Relaxed point defects in Sn3F8 (P21/c)

Each is one defect in a periodic cell, named by the atoms that it adds and removes. Nearby atoms may have rearranged, and its site needn't be the most stable one. Unless it was free, the lattice is the bulk crystal's, which may come from another functional.

One interstitial Se atom (F64SeSn24, charge -2), loosely relaxed in r2SCAN+rVV10:
89
Lattice="0 -10.556 0 10.0887 -5.278 -0.0044 0.026 0 12.3912" pbc="T T T"
Sn 0.025 -10.493 0.034
Sn 4.954 -5.286 0.043
F 8.37 -9.4 0.142
F 8.509 -14.757 0.53
F 3.517 -9.664 0.546
F 4.116 -7.02 0.537
F 3.374 -4.3 0.631
F 4.33 -12.326 0.674
F 9.258 -6.895 0.702
Se 10.033 -11.957 1.536
F 5.995 -10.362 1.752
F 0.766 -10.198 1.842
F 5.808 -5.14 1.833
Sn 7.586 -7.685 2.032
Sn 2.777 -7.963 2.139
Sn 2.472 -2.43 2.119
Sn 7.515 -12.78 2.258
F 1.584 -4.272 2.697
F 9.165 -8.66 2.997
F 3.503 -6.076 3.03
F 3.513 -11.071 3.126
F 8.394 -5.966 3.104
F 4.142 -3.279 3.148
F 4.547 -8.542 3.181
F 8.957 -13.898 3.415
F 7.934 -11.118 3.54
Sn 10.076 -10.418 3.964
Sn 4.963 -5.034 4.107
Sn 9.95 -15.622 4.228
Sn 5.121 -10.377 4.218
F 1.693 -7.798 4.365
F 6.833 -7.803 4.387
F 1.748 -2.222 4.482
F 6.622 -13.173 4.563
F 3.393 -9.614 5.503
F 3.339 -4.289 5.538
F 4.114 -6.935 5.59
F 9.173 -6.924 5.63
F 4.206 -12.177 5.714
F 8.355 -4.476 5.722
F 9.172 -12.366 5.775
F 8.488 -9.619 5.765
Sn 7.584 -7.956 6.216
Sn 2.521 -7.947 6.163
Sn 2.577 -2.589 6.239
Sn 7.552 -13.297 6.313
F 0.938 -8.972 6.722
F 1.72 -6.206 6.69
F 5.981 -8.965 6.769
F 6.639 -6.297 6.795
F 0.96 -3.565 6.794
F 6.783 -11.565 6.94
F 1.767 -11.458 6.942
F 5.937 -3.7 6.916
F 3.364 -8.154 7.932
F 8.381 -7.996 8.035
F 3.416 -2.774 8.028
F 8.381 -13.531 8.108
Sn 0.107 -5.452 8.127
Sn 5.022 -5.628 8.235
Sn 0.108 -0.247 8.327
Sn 5.191 -10.835 8.358
F 1.003 -7.3 9.018
F 1.845 -4.649 9.112
F 5.704 -7.448 9.195
F 5.981 -12.627 9.296
F 6.673 -4.933 9.285
F 0.923 -2.014 9.301
F 6.834 -9.965 9.363
F 1.693 -9.917 9.357
F 9.591 -9.558 10.157
Sn 7.47 -8.062 10.303
Sn 2.483 -8.048 10.29
Sn 7.531 -13.651 10.384
Sn 2.48 -2.961 10.362
F 4.307 -10.912 10.599
F 4.227 -5.473 10.599
F 9.342 -5.487 10.619
F 9.13 -11.907 10.717
F 1.632 -6.105 11.34
F 5.845 -8.929 11.68
F 0.893 -8.812 11.719
F 6.769 -11.642 11.833
F 5.776 -3.597 11.786
F 1.621 -0.955 11.838
Sn 9.955 -10.526 11.914
F 6.603 -6.26 11.9
F 1.039 -3.594 12.022
Sn 5.152 -10.664 12.384

One interstitial Se atom (F64SeSn24), loosely relaxed in r2SCAN+rVV10:
89
Lattice="0 -10.556 0 10.0887 -5.278 -0.0044 0.026 0 12.3912" pbc="T T T"
Sn 5.064 -10.549 0.017
Sn 0.071 -10.458 0.147
F 8.893 -12.1 0.401
F 8.479 -9.447 0.463
F 9.059 -6.86 0.535
F 3.417 -4.293 0.527
F 8.452 -14.773 0.6
F 4.152 -12.193 0.646
F 4.161 -6.969 0.658
F 3.557 -9.451 0.78
F 0.747 -5.072 1.72
F 5.932 -10.454 1.793
Se 0.732 -8.325 1.816
F 5.848 -5.062 1.77
Sn 7.4 -12.926 1.964
Sn 7.646 -7.686 2.021
F 0.765 -0.653 1.981
Sn 2.509 -2.361 2.101
Sn 3.026 -7.775 2.202
F 8.364 -11.239 2.998
F 3.497 -5.944 2.96
F 3.414 -11.134 3.102
F 9.248 -8.588 3.077
F 8.377 -6.004 3.131
F 4.56 -8.495 3.16
F 4.262 -3.218 3.156
F 8.575 -14.016 3.32
Sn 9.987 -10.385 4.033
Sn 9.946 -15.59 4.166
Sn 5.08 -4.911 4.169
Sn 5.081 -10.555 4.27
F 2.127 -7.65 4.328
F 1.691 -2.358 4.396
F 6.549 -12.924 4.488
F 6.771 -7.734 4.452
F 9.126 -12.232 5.542
F 8.434 -9.632 5.514
F 3.358 -4.269 5.471
F 4.099 -12.163 5.637
F 3.538 -9.571 5.572
F 9.21 -6.921 5.662
F 4.275 -6.823 5.709
F 8.36 -4.379 5.718
Sn 7.541 -13.197 6.198
Sn 2.685 -7.878 6.228
Sn 7.615 -7.94 6.214
Sn 2.478 -2.619 6.199
F 1.048 -8.859 6.633
F 0.909 -3.674 6.719
F 6.029 -8.956 6.809
F 1.777 -6.191 6.773
F 5.942 -3.662 6.761
F 6.702 -11.502 6.85
F 6.787 -6.259 6.919
F 1.648 -0.944 6.856
F 8.375 -13.308 7.996
F 8.443 -8.164 8.005
F 3.464 -8.066 8.027
F 3.333 -2.832 7.966
Sn 0.11 -5.512 8.191
Sn 5.125 -10.758 8.324
Sn 5.144 -5.537 8.265
Sn 0.09 -0.21 8.417
F 0.948 -7.302 9.113
F 1.861 -9.973 9.201
F 5.888 -12.583 9.252
F 5.913 -7.306 9.28
F 6.758 -4.669 9.33
F 1.698 -4.64 9.292
F 0.867 -2.033 9.261
F 6.732 -9.938 9.384
Sn 7.541 -13.414 10.283
Sn 2.452 -8.155 10.312
Sn 7.547 -8.123 10.348
Sn 2.476 -2.886 10.326
F 9.306 -10.652 10.471
F 4.222 -5.477 10.589
F 4.188 -10.656 10.658
F 9.365 -5.586 10.699
F 0.653 -8.889 11.283
F 6.611 -11.566 11.726
F 1.541 -6.278 11.718
F 0.863 -3.555 11.72
F 5.897 -3.552 11.715
F 5.909 -8.844 11.801
F 6.603 -6.293 11.814
F 1.691 -0.879 11.892
Sn 10.06 -10.537 12.31
Sn 5.059 -5.231 12.361

One interstitial Se atom (F64SeSn24, charge +2), loosely relaxed in r2SCAN+rVV10:
89
Lattice="0 -10.556 0 10.0887 -5.278 -0.0044 0.026 0 12.3912" pbc="T T T"
F 1.879 -6.588 0.215
Sn 0.181 -5.355 0.238
F 8.353 -14.702 0.365
F 4.47 -6.931 0.49
F 4.14 -12.158 0.559
F 8.679 -9.521 0.58
F 3.459 -9.322 0.568
F 3.58 -4.25 0.558
F 9.314 -12.259 0.842
F 9.295 -6.681 1.049
F 0.77 -9.704 1.598
F 5.849 -10.364 1.738
Sn 3.079 -7.608 1.751
F 5.965 -4.963 1.758
Sn 7.543 -7.825 2.049
F 0.892 -4.937 2.023
Sn 2.565 -2.391 2.027
Sn 7.479 -12.873 2.064
F 3.512 -5.909 2.778
F 3.329 -11.094 2.943
F 4.501 -8.417 2.906
F 8.689 -14.213 3.127
F 8.356 -11.169 3.136
Se 1.085 -8.276 3.07
F 4.216 -3.195 3.1
F 9.147 -8.478 3.241
F 7.868 -6.11 3.364
Sn 4.948 -10.398 4.109
Sn 5.06 -4.939 4.091
Sn 9.94 -10.263 4.247
Sn 9.666 -5.48 4.211
F 6.653 -13.081 4.407
F 6.63 -8.092 4.435
F 1.68 -2.483 4.354
F 1.816 -7.062 4.489
F 3.292 -9.442 5.249
F 9.166 -12.293 5.502
F 3.383 -4.313 5.467
F 4.043 -12.122 5.592
F 8.342 -9.733 5.736
F 9.054 -7.067 5.689
F 4.202 -6.89 5.663
F 8.413 -4.448 5.679
Sn 7.578 -13.241 6.165
Sn 7.405 -8.057 6.247
Sn 2.598 -7.852 6.235
Sn 2.494 -2.663 6.156
F 0.965 -8.858 6.518
F 5.985 -3.7 6.743
F 6.685 -11.568 6.794
F 5.807 -9.032 6.844
F 6.659 -6.301 6.77
F 0.926 -3.691 6.758
F 1.59 -0.991 6.768
F 1.834 -6.172 6.982
F 8.428 -13.345 7.945
F 3.327 -2.838 7.949
F 3.395 -8.292 7.987
F 8.291 -8.117 8.026
Sn 5.081 -10.882 8.215
Sn 5.174 -5.471 8.29
Sn 0.023 -0.377 8.275
Sn 0.18 -5.542 8.364
F 0.948 -7.438 9.088
F 5.889 -12.623 9.233
F 1.736 -10.115 9.242
F 0.809 -2.162 9.231
F 6.673 -9.988 9.303
F 5.941 -7.285 9.282
F 6.816 -4.637 9.312
F 1.846 -4.744 9.387
Sn 7.603 -13.342 10.224
Sn 2.509 -8.352 10.152
Sn 7.523 -8.229 10.28
Sn 2.523 -2.889 10.267
F 4.144 -10.641 10.615
F 9.246 -5.685 10.55
F 4.339 -5.35 10.594
F 9.758 -11.057 10.786
F 0.707 -8.848 11.437
F 6.722 -11.445 11.728
F 5.876 -8.815 11.735
F 5.968 -3.373 11.671
F 6.792 -6.197 11.794
F 1.126 -3.771 11.856
F 1.525 -0.923 11.988
Sn 9.983 -15.726 12.307
Sn 5.096 -10.535 12.33
Sn 5.268 -5.092 12.318

One interstitial Se atom (F64SeSn24, charge +4), loosely relaxed in r2SCAN+rVV10:
89
Lattice="0 -10.556 0 10.0887 -5.278 -0.0044 0.026 0 12.3912" pbc="T T T"
Sn 5.231 -10.628 0.082
F 8.479 -14.826 0.478
F 4.288 -6.975 0.527
F 8.386 -9.537 0.629
F 4.265 -12.223 0.744
F 3.418 -4.652 0.667
F 9.388 -12.279 0.762
F 3.394 -9.514 0.872
F 9.389 -6.875 0.868
Sn 2.546 -6.371 1.418
F 0.894 -9.987 1.616
F 0.916 -5.154 1.706
F 5.836 -5.12 1.77
F 5.88 -10.305 1.889
Sn 7.618 -7.627 2.141
Sn 7.688 -13.042 2.154
Sn 2.634 -2.299 2.222
Se 2.605 -8.857 2.445
F 4.209 -8.347 2.97
F 8.392 -11.193 3.094
F 3.527 -11.127 3.135
F 3.251 -5.662 3.126
F 9.218 -8.532 3.189
F 8.248 -5.818 3.183
F 4.281 -3.181 3.195
F 9.283 -13.829 3.254
F 1.863 -7.764 4.11
Sn 9.908 -15.711 4.281
Sn 9.907 -10.312 4.273
Sn 5.088 -4.922 4.286
F 6.682 -7.785 4.368
F 1.803 -2.432 4.398
F 6.708 -13.005 4.464
Sn 5.234 -10.628 4.478
F 3.423 -9.592 5.329
F 4.123 -6.896 5.478
F 8.381 -14.924 5.616
F 8.306 -9.653 5.576
F 9.076 -6.95 5.639
F 3.443 -4.297 5.605
F 4.156 -12.175 5.688
F 9.127 -12.176 5.662
Sn 2.568 -7.941 6.07
Sn 7.448 -7.944 6.191
Sn 2.518 -2.65 6.24
Sn 7.566 -13.216 6.26
F 0.934 -8.936 6.438
F 5.865 -9.019 6.665
F 1.702 -6.26 6.664
F 0.921 -3.69 6.707
F 6.61 -6.256 6.807
F 5.962 -3.696 6.754
F 1.656 -0.962 6.792
F 6.629 -11.554 6.851
F 3.345 -8.203 7.866
F 8.395 -13.39 8.041
F 8.276 -8.126 7.983
F 3.33 -2.809 8.036
Sn 0.153 -5.568 8.182
Sn 10.099 -5.647 8.25
Sn 5.088 -5.531 8.306
Sn 5.065 -10.889 8.399
F 0.945 -7.394 9.097
F 1.737 -10.105 9.2
F 0.799 -2.144 9.198
F 5.908 -12.631 9.321
F 5.87 -7.34 9.285
F 1.725 -4.745 9.343
F 6.698 -10.019 9.371
F 6.705 -4.708 9.39
Sn 2.527 -8.353 10.075
Sn 7.514 -8.216 10.247
Sn 7.606 -13.47 10.275
Sn 2.43 -2.907 10.295
F 9.268 -10.969 10.513
F 9.271 -5.615 10.519
F 4.287 -5.456 10.653
F 4.235 -10.766 10.801
F 0.839 -8.9 11.526
F 0.785 -3.705 11.743
F 5.853 -8.871 11.807
F 6.872 -6.33 11.792
F 5.89 -3.465 11.781
F 1.614 -1.028 11.828
F 6.874 -11.564 11.904
F 1.609 -6.33 11.999
Sn 9.871 -10.564 12.306
Sn 5.342 -5.259 12.285
Sn 10.098 -5.276 12.287

One interstitial Se atom (F64SeSn24, charge -1, atomic moments summing to 0.8 μB), loosely relaxed in r2SCAN+rVV10:
89
Lattice="0 -10.556 0 10.0887 -5.278 -0.0044 0.026 0 12.3912" pbc="T T T"
Sn 0.04 -10.48 0.038
Sn 4.956 -5.303 0.057
F 8.375 -9.424 0.196
F 3.48 -9.658 0.497
F 4.151 -7.057 0.541
F 8.548 -14.697 0.567
F 4.204 -12.345 0.644
F 9.228 -6.876 0.669
F 3.369 -4.363 0.716
Se 10.08 -11.916 1.626
F 5.919 -10.429 1.732
F 5.86 -5.153 1.83
F 0.788 -10.254 1.853
Sn 7.562 -7.645 1.984
Sn 2.808 -7.981 2.129
Sn 7.485 -12.9 2.192
Sn 2.484 -2.465 2.228
F 9.166 -8.725 2.954
F 3.519 -6.077 2.999
F 3.481 -11.107 3.052
F 8.459 -6.014 3.09
F 4.571 -8.548 3.168
F 4.18 -3.275 3.182
F 1.551 -4.286 3.317
F 8.93 -13.935 3.365
F 7.848 -11.089 3.474
Sn 9.842 -10.471 3.895
Sn 9.992 -15.619 4.223
Sn 5.092 -10.402 4.185
Sn 4.953 -5.08 4.151
F 1.666 -7.741 4.347
F 6.873 -7.798 4.353
F 6.637 -13.182 4.491
F 1.809 -2.042 4.535
F 3.363 -9.593 5.464
F 9.141 -12.296 5.608
F 8.634 -9.57 5.557
F 4.097 -6.922 5.58
F 9.221 -6.902 5.625
F 3.39 -4.255 5.591
F 8.38 -4.456 5.698
F 4.24 -12.152 5.751
Sn 2.491 -7.931 6.143
Sn 7.633 -7.946 6.171
Sn 7.563 -13.281 6.257
Sn 2.601 -2.558 6.271
F 1.672 -6.191 6.646
F 0.905 -8.95 6.707
F 6.067 -9.012 6.681
F 0.976 -3.555 6.748
F 6.676 -6.319 6.803
F 6.804 -11.548 6.874
F 5.965 -3.699 6.873
F 1.798 -11.434 7.01
F 3.327 -8.118 7.918
F 8.421 -13.462 8.036
F 8.424 -8.12 7.973
Sn 0.123 -5.408 8.139
F 3.427 -2.752 8.066
Sn 5.033 -5.623 8.227
Sn 5.193 -10.834 8.316
Sn 0.097 -0.242 8.335
F 0.963 -7.242 9.063
F 1.852 -4.632 9.111
F 5.955 -12.637 9.236
F 5.699 -7.465 9.178
F 6.687 -4.935 9.277
F 0.905 -2.006 9.334
F 6.835 -9.994 9.353
F 1.645 -9.872 9.382
F 9.6 -9.614 10.18
Sn 7.506 -13.635 10.341
Sn 7.44 -8.093 10.288
Sn 2.472 -8.024 10.289
Sn 2.483 -2.928 10.379
F 4.268 -10.939 10.556
F 4.233 -5.466 10.611
F 9.332 -5.427 10.634
F 9.136 -11.972 10.947
F 1.644 -6.084 11.406
F 5.847 -8.98 11.666
F 6.697 -11.692 11.82
F 0.924 -8.78 11.8
F 5.796 -3.617 11.811
F 1.622 -0.963 11.848
F 6.603 -6.289 11.899
Sn 9.982 -10.493 11.957
F 1.036 -3.568 12.088
Sn 5.088 -10.702 12.356

One interstitial Se atom (F64SeSn24, charge +1, atomic moments summing to 0.7 μB), loosely relaxed in r2SCAN+rVV10:
89
Lattice="0 -10.556 0 10.0887 -5.278 -0.0044 0.026 0 12.3912" pbc="T T T"
Sn 5.062 -10.519 0.022
F 8.915 -12.116 0.446
F 8.33 -9.496 0.444
F 9.068 -7.049 0.548
F 8.524 -14.838 0.553
F 4.144 -12.164 0.65
F 3.444 -4.26 0.581
F 4.231 -6.932 0.685
F 3.563 -9.404 0.842
F 0.66 -4.777 1.672
F 0.749 -10.832 1.804
F 5.934 -10.467 1.796
F 5.871 -5.025 1.798
Se 0.782 -7.848 1.879
Sn 7.391 -12.895 2.013
Sn 7.552 -7.728 2.087
Sn 2.561 -2.345 2.096
Sn 3.158 -7.726 2.243
F 8.319 -11.183 3.004
F 3.404 -11.093 3.139
F 8.333 -5.967 3.078
F 3.568 -5.913 3.059
F 8.81 -13.923 3.218
F 4.646 -8.499 3.204
F 9.175 -8.539 3.153
F 4.255 -3.195 3.157
Sn 9.988 -10.354 4.019
Sn 9.903 -15.663 4.154
Sn 5.127 -4.878 4.221
Sn 5.087 -10.589 4.316
F 2.18 -7.861 4.308
F 6.633 -12.973 4.419
F 1.688 -2.412 4.383
F 6.788 -7.708 4.464
F 9.14 -12.228 5.533
F 8.453 -9.617 5.549
F 3.357 -4.327 5.462
F 4.126 -12.236 5.602
F 9.205 -6.887 5.633
F 8.346 -4.379 5.6
F 3.6 -9.634 5.675
F 4.264 -6.869 5.726
Sn 7.561 -13.197 6.184
Sn 2.695 -7.939 6.247
Sn 7.621 -7.932 6.233
Sn 2.49 -2.669 6.18
F 1.049 -8.926 6.63
F 0.909 -3.697 6.71
F 5.955 -3.662 6.714
F 6.685 -11.515 6.806
F 6.044 -8.956 6.835
F 1.746 -6.271 6.765
F 1.702 -0.958 6.805
F 6.79 -6.247 6.919
F 3.35 -2.875 7.94
F 8.39 -13.362 7.968
F 8.47 -8.119 8.012
F 3.418 -8.103 8.078
Sn 0.101 -5.552 8.199
Sn 5.121 -10.764 8.317
Sn 5.138 -5.527 8.283
Sn 0.097 -0.245 8.269
F 5.899 -12.575 9.238
F 0.861 -7.353 9.2
F 0.894 -2.041 9.178
F 1.761 -9.963 9.26
F 5.893 -7.301 9.286
F 1.712 -4.711 9.276
F 6.736 -4.645 9.343
F 6.722 -9.938 9.373
Sn 7.547 -13.393 10.283
Sn 2.436 -8.179 10.315
Sn 7.523 -8.132 10.341
Sn 2.475 -2.91 10.273
F 9.258 -10.712 10.467
F 9.278 -5.6 10.55
F 4.234 -5.459 10.63
F 4.14 -10.611 10.687
F 0.804 -9.01 11.618
F 0.784 -3.562 11.587
F 6.602 -11.538 11.716
F 5.919 -3.5 11.735
F 5.865 -8.803 11.794
F 6.64 -6.253 11.835
F 1.607 -1.068 11.795
F 1.456 -6.326 11.885
Sn 9.98 -10.476 12.302
Sn 10.061 -5.4 12.373
Sn 5.099 -5.179 12.381

One interstitial Se atom (F64SeSn24, charge +3, atomic moments summing to 0.7 μB), loosely relaxed in r2SCAN+rVV10:
89
Lattice="0 -10.556 0 10.0887 -5.278 -0.0044 0.026 0 12.3912" pbc="T T T"
Sn 5.069 -5.181 0.017
F 8.759 -11.979 0.448
F 8.281 -9.375 0.423
F 8.667 -14.803 0.55
F 3.46 -4.22 0.616
F 4.126 -12.136 0.655
F 9.279 -7.035 0.715
F 4.122 -6.913 0.679
F 3.498 -9.383 0.894
Se 0.658 -7.865 1.507
F 0.967 -10.399 1.683
F 5.953 -10.561 1.756
F 5.856 -5.075 1.836
F 0.562 -4.949 1.763
Sn 7.144 -12.571 1.882
Sn 7.573 -7.525 2.149
Sn 2.576 -2.347 2.085
Sn 3.156 -7.738 2.281
F 8.302 -11.164 3.003
F 3.458 -5.915 3.032
F 9.98 -13.586 3.054
F 8.51 -5.805 3.081
F 4.263 -3.158 3.117
F 3.401 -11.1 3.15
F 4.681 -8.52 3.167
F 9.156 -8.47 3.198
Sn 9.919 -10.268 4.123
F 2.185 -7.947 4.16
Sn 5.109 -4.869 4.206
F 6.725 -13.025 4.343
Sn 5.055 -10.609 4.389
F 1.657 -2.415 4.402
Sn 0.027 -0.081 4.387
F 6.805 -7.521 4.474
F 8.464 -14.873 5.423
F 3.322 -4.35 5.433
F 9.133 -12.175 5.529
F 8.331 -9.593 5.529
F 4.121 -12.273 5.6
F 3.528 -9.671 5.635
F 4.225 -6.904 5.641
F 9.206 -6.925 5.699
Sn 7.587 -13.218 6.146
Sn 2.651 -7.944 6.168
Sn 2.484 -2.708 6.189
Sn 7.541 -7.91 6.259
F 0.997 -8.942 6.468
F 5.983 -3.704 6.627
F 1.704 -6.287 6.687
F 0.885 -3.719 6.71
F 6.673 -11.556 6.789
F 5.952 -8.949 6.778
F 1.678 -0.991 6.786
F 6.799 -6.204 6.962
F 8.381 -13.437 7.938
F 3.361 -2.899 7.94
F 8.4 -8.154 8.021
F 3.378 -8.136 8
Sn 0.102 -5.554 8.206
Sn 5.119 -10.812 8.29
Sn 5.115 -5.508 8.294
Sn 0.078 -0.319 8.308
F 5.88 -12.609 9.246
F 1.766 -9.98 9.212
F 0.872 -7.364 9.176
F 0.898 -2.089 9.194
F 5.815 -7.31 9.282
F 1.73 -4.736 9.287
F 6.667 -9.945 9.398
F 6.728 -4.674 9.372
Sn 7.551 -13.43 10.24
Sn 2.524 -8.207 10.161
Sn 2.548 -2.933 10.237
Sn 7.458 -8.121 10.324
F 9.306 -10.669 10.48
F 9.285 -5.619 10.538
F 4.053 -10.574 10.663
F 4.231 -5.417 10.65
F 0.939 -9.04 11.606
F 0.932 -3.603 11.688
F 6.527 -11.533 11.779
F 5.789 -8.761 11.814
F 5.989 -3.517 11.814
F 1.66 -1.118 11.763
F 6.64 -6.267 11.881
F 1.309 -6.486 12.183
Sn 9.916 -10.374 12.326
Sn 0.047 -0.15 12.322
Sn 4.998 -10.466 12.379
